Relaxed structures from a DFT study of interstitial Li at the coherent twin boundary on (111) in SiC (F-43m)

They can include metastable forms and reference structures, such as a clean host or a free molecule. Learned potentials proposed many of the starting structures, and made any amorphous part.

A guest at one site (C168LiSi168, charge +1), relaxed in r2SCAN:
337
Lattice="9.2414 -5.3355 0 0 10.671 0 0 0 35.2273" pbc="T T T"
C 4.621 -2.667 1.877
C 7.702 -2.667 1.877
C 0.001 0 1.877
C 3.081 0 1.877
C 6.162 0 1.877
C 1.541 2.668 1.877
C 4.621 2.668 1.877
C 7.702 2.668 1.877
C 0.001 5.336 1.877
C 3.081 5.336 1.877
C 6.162 5.336 1.877
C 1.541 8.004 1.877
Si 6.162 -3.557 2.501
Si 1.541 -0.889 2.501
Si 4.621 -0.889 2.501
Si 7.702 -0.889 2.501
Si 0.001 1.779 2.501
Si 3.081 1.779 2.501
Si 6.162 1.779 2.501
Si 1.541 4.447 2.501
Si 4.621 4.447 2.501
Si 7.702 4.447 2.501
Si 0.001 7.114 2.501
Si 3.081 7.114 2.501
C 6.162 -3.557 4.392
C 1.541 -0.889 4.392
C 4.622 -0.889 4.391
C 7.702 -0.889 4.392
C 0.001 1.779 4.392
C 3.081 1.779 4.392
C 6.162 1.779 4.392
C 1.541 4.447 4.392
C 4.621 4.447 4.391
C 7.702 4.447 4.392
C 0.001 7.115 4.391
C 3.081 7.114 4.392
Si 7.702 -4.446 5.013
Si 3.081 -1.778 5.013
Si 6.162 -1.778 5.013
Si 1.541 0.89 5.013
Si 4.622 0.89 5.013
Si 7.702 0.89 5.013
Si 0.001 3.557 5.013
Si 3.081 3.557 5.013
Si 6.162 3.558 5.013
Si 1.541 6.225 5.013
Si 4.622 6.225 5.013
Si 0.001 8.893 5.013
C 7.702 -4.446 6.905
C 3.082 -1.778 6.905
C 6.162 -1.778 6.905
C 1.541 0.89 6.905
C 4.622 0.89 6.905
C 7.702 0.89 6.905
C 0.001 3.557 6.905
C 3.081 3.557 6.905
C 6.162 3.558 6.905
C 1.541 6.225 6.905
C 4.622 6.225 6.905
C 0.001 8.893 6.905
Si 4.622 -2.667 7.529
Si 7.702 -2.667 7.53
Si 0.001 0.001 7.53
Si 3.081 0 7.53
Si 6.162 0 7.529
Si 1.541 2.668 7.53
Si 4.621 2.668 7.529
Si 7.702 2.668 7.529
Si 0.001 5.336 7.53
Si 3.081 5.336 7.529
Si 6.162 5.336 7.53
Si 1.541 8.004 7.529
C 4.622 -2.668 9.427
C 7.702 -2.667 9.429
C 0.001 0 9.429
C 3.082 0 9.429
C 6.163 0 9.427
C 1.541 2.668 9.429
C 4.621 2.668 9.427
C 7.702 2.669 9.427
C 0.001 5.336 9.429
C 3.081 5.336 9.427
C 6.162 5.336 9.429
C 1.542 8.004 9.427
Si 7.702 -4.446 10.045
Si 3.083 -1.779 10.044
Si 6.161 -1.778 10.044
Si 1.541 0.889 10.045
Si 4.623 0.889 10.044
Si 7.702 0.891 10.044
Si 0.001 3.558 10.045
Si 3.082 3.558 10.044
Si 6.161 3.557 10.044
Si 1.541 6.226 10.044
Si 4.621 6.224 10.044
Si 0.001 8.892 10.045
C 7.701 -4.447 11.943
C 3.084 -1.78 11.938
C 6.162 -1.778 11.94
C 1.542 0.889 11.943
C 4.624 0.888 11.938
C 7.702 0.892 11.938
C 0.001 3.558 11.943
C 3.082 3.557 11.94
C 6.159 3.556 11.938
C 1.541 6.228 11.938
C 4.619 6.223 11.938
C 0.001 8.892 11.94
Si 4.622 -0.889 12.562
Si 7.7 -0.883 12.553
Si 0.001 1.779 12.553
Si 3.088 1.777 12.553
Si 6.162 1.779 12.561
Si 4.622 4.446 12.562
Si 7.698 4.441 12.553
Si 1.544 4.453 12.553
Si 0.001 7.114 12.562
Si 3.082 7.114 12.561
Si 6.156 7.113 12.553
Si 1.546 9.777 12.553
C 7.696 -0.873 14.449
C 3.099 1.775 14.449
C 7.691 4.433 14.449
C 1.547 4.462 14.449
C 6.145 7.111 14.449
C 1.552 9.768 14.449
C 4.621 -0.889 14.458
C 0.001 1.778 14.456
C 6.162 1.778 14.457
C 4.623 4.447 14.458
C 0.001 7.113 14.458
C 3.082 7.114 14.457
Si 7.643 -2.634 15.037
Si 1.6 2.702 15.037
Si 0.001 10.602 15.037
Si 3.085 -0.002 15.085
Si 6.154 0.007 15.086
Si 4.632 2.67 15.086
Si 7.699 2.657 15.086
Si 0.001 5.339 15.085
Si 3.089 5.343 15.086
Si 6.159 5.333 15.085
Si 1.544 7.993 15.086
Si 4.611 8.006 15.086
Li 0.001 1.778 16.347
C 7.7 -2.667 16.978
C 3.099 -0.01 16.977
C 6.167 -0.001 16.976
C 1.544 2.669 16.978
C 4.619 2.663 16.976
C 7.7 2.672 16.976
C 3.076 5.335 16.976
C 6.145 5.325 16.977
C 0.001 5.355 16.977
C 1.543 8.008 16.976
C 4.625 7.998 16.976
C 0.001 10.668 16.978
Si 6.155 -1.775 17.614
Si 4.632 0.888 17.614
Si 7.698 0.898 17.614
Si 6.156 3.548 17.614
Si 3.089 3.561 17.614
Si 1.546 6.234 17.614
Si 4.611 6.223 17.614
Si 0.001 8.884 17.614
Si 3.088 8.883 17.614
Si 1.601 0.854 17.659
Si 0.001 3.625 17.659
Si 7.643 6.19 17.659
C 3.083 -1.78 19.496
C 6.163 -1.78 19.496
C 1.547 0.885 19.514
C 4.623 0.888 19.496
C 7.702 0.89 19.496
C 0.001 3.563 19.514
C 3.08 3.555 19.496
C 6.161 3.555 19.496
C 1.542 6.226 19.496
C 4.62 6.224 19.496
C 7.696 6.221 19.514
C 0.001 8.894 19.496
Si 4.621 -0.89 20.133
Si 7.696 -0.884 20.14
Si 0.001 1.778 20.137
Si 3.09 1.78 20.14
Si 6.162 1.778 20.134
Si 4.622 4.446 20.133
Si 7.7 4.437 20.14
Si 1.547 4.452 20.14
Si 0.001 7.113 20.133
Si 3.081 7.113 20.134
Si 6.153 7.116 20.14
Si 1.543 9.772 20.14
C 6.16 -3.557 22.016
C 4.622 -0.89 22.012
C 7.7 -0.889 22.016
C 0.001 1.778 22.013
C 3.083 1.778 22.016
C 6.162 1.778 22.013
C 1.542 4.447 22.016
C 4.621 4.445 22.012
C 7.702 4.444 22.016
C 0.001 7.113 22.012
C 3.081 7.113 22.013
C 1.541 9.779 22.016
Si 4.62 -2.668 22.649
Si 7.701 -2.668 22.648
Si 3.082 -0.001 22.648
Si 6.16 0 22.649
Si 1.542 2.668 22.648
Si 4.623 2.668 22.649
Si 7.702 2.665 22.649
Si 0.001 5.336 22.648
Si 3.083 5.336 22.649
Si 6.161 5.334 22.648
Si 1.541 8.001 22.649
Si 0.001 10.669 22.648
C 4.621 -2.668 24.527
C 7.702 -2.669 24.527
C 0.001 -0.001 24.527
C 3.081 -0.001 24.527
C 6.161 -0.001 24.527
C 1.541 2.667 24.527
C 4.622 2.667 24.527
C 7.702 2.666 24.527
C 0.001 5.335 24.527
C 3.082 5.335 24.527
C 6.161 5.335 24.527
C 1.541 8.002 24.527
Si 7.702 -4.447 25.164
Si 3.081 -1.779 25.165
Si 6.161 -1.779 25.165
Si 1.541 0.888 25.164
Si 4.621 0.889 25.165
Si 7.702 0.888 25.165
Si 0.001 3.556 25.164
Si 3.081 3.556 25.165
Si 6.162 3.556 25.165
Si 1.541 6.224 25.165
Si 4.621 6.224 25.165
Si 0.001 8.891 25.165
C 7.702 -4.447 27.051
C 3.081 -1.779 27.051
C 6.161 -1.779 27.051
C 1.541 0.889 27.051
C 4.621 0.889 27.051
C 7.702 0.889 27.051
C 0 3.556 27.051
C 3.081 3.556 27.051
C 6.162 3.556 27.051
C 1.541 6.224 27.051
C 4.621 6.224 27.051
C 0 8.892 27.051
Si 4.621 -2.668 27.681
Si 7.702 -2.668 27.681
Si 0.001 -0.001 27.681
Si 3.081 0 27.681
Si 6.161 -0.001 27.681
Si 1.541 2.667 27.681
Si 4.621 2.667 27.681
Si 7.702 2.667 27.681
Si 0.001 5.335 27.681
Si 3.081 5.335 27.681
Si 6.161 5.335 27.681
Si 1.541 8.003 27.681
C 4.621 -2.668 29.563
C 7.702 -2.668 29.563
C 0.001 0 29.563
C 3.081 0 29.563
C 6.161 0 29.563
C 1.541 2.667 29.563
C 4.621 2.667 29.563
C 7.702 2.667 29.563
C 0.001 5.335 29.563
C 3.081 5.335 29.563
C 6.161 5.335 29.563
C 1.541 8.003 29.563
Si 6.161 -3.557 30.193
Si 1.541 -0.89 30.193
Si 4.621 -0.89 30.193
Si 7.702 -0.89 30.193
Si 0.001 1.778 30.192
Si 3.081 1.778 30.193
Si 6.161 1.778 30.193
Si 1.541 4.446 30.193
Si 4.621 4.446 30.193
Si 7.702 4.446 30.193
Si 0.001 7.114 30.193
Si 3.081 7.114 30.193
C 6.162 -3.557 32.077
C 1.541 -0.889 32.077
C 4.621 -0.889 32.077
C 7.702 -0.889 32.077
C 0.001 1.778 32.077
C 3.081 1.778 32.077
C 6.161 1.778 32.077
C 1.541 4.446 32.077
C 4.621 4.446 32.077
C 7.702 4.446 32.077
C 0.001 7.114 32.077
C 3.081 7.114 32.077
Si 7.702 -4.446 32.704
Si 3.081 -1.779 32.704
Si 6.162 -1.779 32.705
Si 1.541 0.889 32.704
Si 4.621 0.889 32.704
Si 7.702 0.889 32.704
Si 0.001 3.557 32.704
Si 3.081 3.557 32.704
Si 6.162 3.557 32.705
Si 1.541 6.225 32.704
Si 4.621 6.225 32.704
Si 0.001 8.892 32.704
C 7.702 -4.446 34.591
C 3.081 -1.778 34.591
C 6.162 -1.778 34.591
C 1.541 0.889 34.591
C 4.621 0.889 34.591
C 7.702 0.889 34.591
C 0.001 3.557 34.591
C 3.081 3.557 34.591
C 6.162 3.557 34.591
C 1.541 6.225 34.591
C 4.621 6.225 34.591
C 0.001 8.893 34.591
Si 4.621 -2.668 35.217
Si 7.702 -2.668 35.217
Si 0.001 0 35.217
Si 3.081 0 35.216
Si 6.162 0 35.217
Si 1.541 2.668 35.217
Si 4.621 2.668 35.216
Si 7.702 2.668 35.217
Si 0.001 5.336 35.216
Si 3.081 5.336 35.216
Si 6.162 5.336 35.217
Si 1.541 8.003 35.217

A guest at one site (C168LiSi168, charge +1), relaxed in r2SCAN:
337
Lattice="9.2414 -5.3355 0 0 10.671 0 0 0 35.2273" pbc="T T T"
Si 9.239 -5.334 0
Si 4.619 -2.666 0
Si 7.699 -2.667 0
Si 3.078 0.001 0
Si 6.159 0.001 0
Si 9.239 0.001 0
Si 1.538 2.669 0
Si 4.619 2.669 0
Si 7.699 2.669 0
Si 3.078 5.337 0
Si 6.159 5.337 0
Si 1.538 8.005 0
C 9.239 -5.334 1.881
C 4.618 -2.666 1.881
C 7.699 -2.666 1.881
C 3.078 0.001 1.881
C 6.159 0.001 1.881
C 9.239 0.001 1.881
C 1.538 2.669 1.881
C 4.618 2.669 1.881
C 7.699 2.669 1.881
C 3.078 5.337 1.881
C 6.159 5.337 1.881
C 1.538 8.005 1.881
Si 6.159 -3.556 2.512
Si 9.239 -3.556 2.512
Si 1.538 -0.888 2.512
Si 4.618 -0.888 2.512
Si 7.699 -0.888 2.512
Si 3.078 1.78 2.512
Si 6.159 1.78 2.512
Si 9.239 1.78 2.512
Si 1.538 4.448 2.512
Si 4.618 4.448 2.512
Si 7.699 4.448 2.512
Si 3.078 7.115 2.512
C 6.159 -3.556 4.395
C 9.239 -3.556 4.395
C 1.538 -0.888 4.395
C 4.618 -0.888 4.395
C 7.699 -0.888 4.395
C 3.078 1.78 4.395
C 6.159 1.78 4.395
C 9.239 1.78 4.395
C 1.538 4.448 4.395
C 4.618 4.448 4.395
C 7.699 4.448 4.395
C 3.078 7.115 4.395
Si 7.699 -4.445 5.024
Si 3.078 -1.777 5.024
Si 6.159 -1.777 5.024
Si 9.239 -1.777 5.024
Si 1.538 0.891 5.024
Si 4.618 0.891 5.024
Si 7.699 0.891 5.024
Si 3.078 3.558 5.024
Si 6.159 3.558 5.024
Si 9.239 3.558 5.024
Si 1.538 6.226 5.024
Si 4.618 6.226 5.024
C 7.699 -4.445 6.908
C 3.078 -1.777 6.908
C 6.159 -1.777 6.908
C 9.239 -1.777 6.908
C 1.538 0.891 6.908
C 4.618 0.891 6.908
C 7.699 0.891 6.908
C 3.078 3.558 6.908
C 6.159 3.558 6.908
C 9.239 3.558 6.908
C 1.538 6.226 6.908
C 4.618 6.226 6.908
Si 9.239 -5.334 7.541
Si 4.618 -2.666 7.541
Si 7.699 -2.666 7.541
Si 3.078 0.001 7.541
Si 6.159 0.001 7.54
Si 9.239 0.001 7.541
Si 1.538 2.669 7.541
Si 4.618 2.669 7.541
Si 7.699 2.669 7.541
Si 3.078 5.337 7.541
Si 6.159 5.337 7.541
Si 1.538 8.005 7.541
C 9.239 -5.334 9.432
C 4.618 -2.666 9.432
C 7.699 -2.666 9.432
C 3.078 0.001 9.432
C 6.159 0.001 9.432
C 9.239 0.001 9.432
C 1.538 2.669 9.432
C 4.618 2.669 9.432
C 7.699 2.669 9.432
C 3.078 5.337 9.432
C 6.158 5.337 9.432
C 1.538 8.005 9.432
Si 7.699 -4.445 10.056
Si 3.078 -1.777 10.056
Si 6.158 -1.777 10.056
Si 9.239 -1.777 10.056
Si 1.538 0.891 10.056
Si 4.618 0.891 10.056
Si 7.699 0.891 10.056
Si 3.078 3.558 10.056
Si 6.158 3.558 10.056
Si 9.239 3.558 10.056
Si 1.538 6.226 10.056
Si 4.618 6.226 10.056
C 7.699 -4.445 11.944
C 3.078 -1.777 11.944
C 6.159 -1.777 11.944
C 9.239 -1.777 11.944
C 1.538 0.891 11.944
C 4.618 0.891 11.944
C 7.699 0.891 11.944
C 3.078 3.558 11.944
C 6.159 3.558 11.944
C 9.239 3.558 11.944
C 1.538 6.226 11.944
C 4.618 6.226 11.944
Si 6.159 -3.556 12.568
Si 9.239 -3.556 12.568
Si 1.538 -0.888 12.568
Si 4.618 -0.888 12.568
Si 7.699 -0.888 12.569
Si 3.078 1.78 12.568
Si 6.159 1.78 12.568
Si 9.239 1.78 12.568
Si 1.538 4.448 12.568
Si 4.618 4.448 12.568
Si 7.699 4.448 12.569
Si 3.078 7.115 12.569
C 6.159 -3.556 14.459
C 9.239 -3.556 14.459
C 1.538 -0.888 14.459
C 4.618 -0.888 14.459
C 7.699 -0.888 14.459
C 3.078 1.78 14.458
C 6.159 1.78 14.459
C 9.239 1.78 14.459
C 1.538 4.448 14.459
C 4.618 4.448 14.459
C 7.699 4.448 14.459
C 3.078 7.115 14.459
Si 9.239 -5.334 15.081
Si 4.618 -2.666 15.081
Si 7.699 -2.666 15.081
Si 3.078 0.002 15.081
Si 6.159 0.001 15.081
Si 9.239 0.001 15.081
Si 1.538 2.669 15.081
Si 4.618 2.669 15.081
Si 7.699 2.669 15.081
Si 3.078 5.337 15.081
Si 6.159 5.337 15.081
Si 1.538 8.005 15.081
C 9.239 -5.334 16.974
C 4.619 -2.666 16.973
C 7.699 -2.666 16.973
C 3.078 0.002 16.973
C 6.159 0.001 16.974
C 9.239 0.001 16.973
C 1.538 2.669 16.973
C 4.618 2.669 16.973
C 7.699 2.669 16.973
C 3.078 5.337 16.974
C 6.159 5.337 16.973
C 1.538 8.005 16.973
Si 7.699 -4.445 17.594
Si 3.078 -1.776 17.593
Si 6.159 -1.777 17.594
Si 9.24 -1.778 17.593
Si 1.538 0.891 17.593
Si 4.618 0.891 17.593
Si 7.699 0.891 17.594
Si 3.078 3.558 17.593
Si 6.158 3.558 17.593
Si 9.239 3.558 17.594
Si 1.538 6.226 17.594
Si 4.619 6.226 17.594
C 7.699 -4.445 19.489
C 3.078 -1.776 19.486
C 6.159 -1.777 19.489
C 1.538 0.891 19.488
C 4.618 0.891 19.488
C 7.699 0.89 19.489
C -0.001 3.557 19.486
C 3.078 3.558 19.488
C 6.157 3.557 19.486
C 9.239 3.558 19.489
C 1.538 6.226 19.489
C 4.619 6.226 19.489
Si 6.159 -3.556 20.109
Si 9.24 -3.556 20.106
Si 1.538 -0.888 20.106
Si 4.618 -0.888 20.106
Si 7.702 -0.889 20.105
Si 3.078 1.78 20.106
Si 6.159 1.78 20.106
Si 9.239 1.78 20.109
Si 1.538 4.447 20.106
Si 4.618 4.447 20.106
Si 7.696 4.446 20.105
Si 3.078 7.118 20.105
C 6.159 -3.556 22.005
C 9.24 -3.557 22.004
C 1.537 -0.887 22.004
C 4.62 -0.887 22.004
C 7.706 -0.892 21.998
C 3.078 1.78 22.004
C 6.158 1.778 22.004
C 9.239 1.78 22.005
C 1.54 4.448 22.004
C 4.617 4.448 22.004
C 7.692 4.444 21.998
C 3.078 7.123 21.998
Si 4.62 -2.665 22.624
Si 7.7 -2.668 22.624
Si 3.078 0.003 22.62
Si 6.169 -0.005 22.607
Si 1.539 2.668 22.621
Si 4.617 2.668 22.62
Si 7.698 2.667 22.624
Si 0 5.337 22.624
Si 3.078 5.349 22.607
Si 6.157 5.337 22.624
Si 9.229 5.331 22.607
Si 1.537 8.006 22.624
C 4.621 -2.659 24.519
C 7.704 -2.672 24.519
C 3.078 0.009 24.528
C 6.196 -0.02 24.5
C 1.545 2.665 24.528
C 4.612 2.665 24.528
C 7.694 2.663 24.519
C 0.005 5.335 24.519
C 6.151 5.335 24.519
C 9.202 5.315 24.5
C 3.078 5.38 24.5
C 1.536 8.012 24.519
Si 1.464 0.847 25.097
Si 4.693 0.847 25.097
Si 3.078 3.644 25.097
Si 6.167 -1.79 25.152
Si 9.237 -1.776 25.155
Si 7.714 0.89 25.152
Si 9.231 3.545 25.152
Si 6.161 3.559 25.155
Si 1.531 6.24 25.152
Si 4.626 6.24 25.152
Si 7.684 6.225 25.152
Si 3.078 8.891 25.155
Li 3.078 1.78 26.27
C 7.702 -4.442 27.045
C 6.155 -1.776 27.045
C 9.224 -1.769 27.049
C 1.536 0.889 27.04
C 4.621 0.889 27.04
C 7.696 0.894 27.045
C 3.079 3.561 27.04
C 6.174 3.567 27.049
C 1.537 6.222 27.045
C 4.62 6.222 27.045
C 0.002 8.895 27.045
C 3.078 8.876 27.049
Si 7.691 -2.666 27.682
Si 3.078 -0.055 27.717
Si 6.164 -0.002 27.682
Si 9.234 0.008 27.682
Si 1.489 2.697 27.718
Si 4.668 2.697 27.717
Si 7.708 2.67 27.682
Si 3.078 5.342 27.682
Si 6.164 5.344 27.682
Si 9.234 5.334 27.682
Si 1.535 7.997 27.682
Si 4.622 7.997 27.682
C 4.619 -2.668 29.563
C 7.698 -2.666 29.563
C -0.001 0.002 29.562
C 3.078 -0.003 29.576
C 6.157 0.002 29.562
C 9.238 0.003 29.563
C 1.534 2.671 29.576
C 4.622 2.671 29.576
C 7.701 2.669 29.563
C 3.078 5.335 29.562
C 6.16 5.338 29.563
C 1.538 8.003 29.563
Si 6.159 -3.556 30.201
Si 9.232 -3.558 30.205
Si 4.624 -0.893 30.205
Si 7.699 -0.888 30.199
Si 3.078 1.78 30.203
Si 6.166 1.778 30.205
Si 9.239 1.78 30.201
Si 7.699 4.447 30.199
Si 1.536 4.455 30.205
Si 4.62 4.455 30.205
Si 3.078 7.115 30.199
Si 1.533 9.778 30.205
C 6.159 -3.556 32.08
C 9.238 -3.556 32.081
C 4.62 -0.889 32.081
C 7.699 -0.888 32.079
C 3.078 1.78 32.079
C 6.16 1.779 32.081
C 9.239 1.78 32.08
C 1.538 4.449 32.081
C 4.619 4.449 32.081
C 7.699 4.448 32.079
C 3.078 7.115 32.079
C 1.537 9.782 32.081
Si 3.078 -1.778 32.715
Si 6.16 -1.778 32.715
Si 9.238 -1.777 32.715
Si 1.537 0.89 32.715
Si 4.619 0.89 32.715
Si 7.7 0.89 32.715
Si 3.078 3.559 32.715
Si 6.16 3.559 32.715
Si 9.238 3.558 32.715
Si 1.538 6.227 32.715
Si 4.619 6.227 32.715
Si 7.698 6.225 32.715
C 7.699 -4.445 34.595
C 3.078 -1.777 34.594
C 6.159 -1.777 34.595
C 9.239 -1.777 34.594
C 1.538 0.891 34.594
C 4.618 0.891 34.594
C 7.699 0.89 34.595
C 3.078 3.558 34.594
C 6.159 3.558 34.594
C 9.239 3.558 34.595
C 1.538 6.226 34.595
C 4.618 6.226 34.595
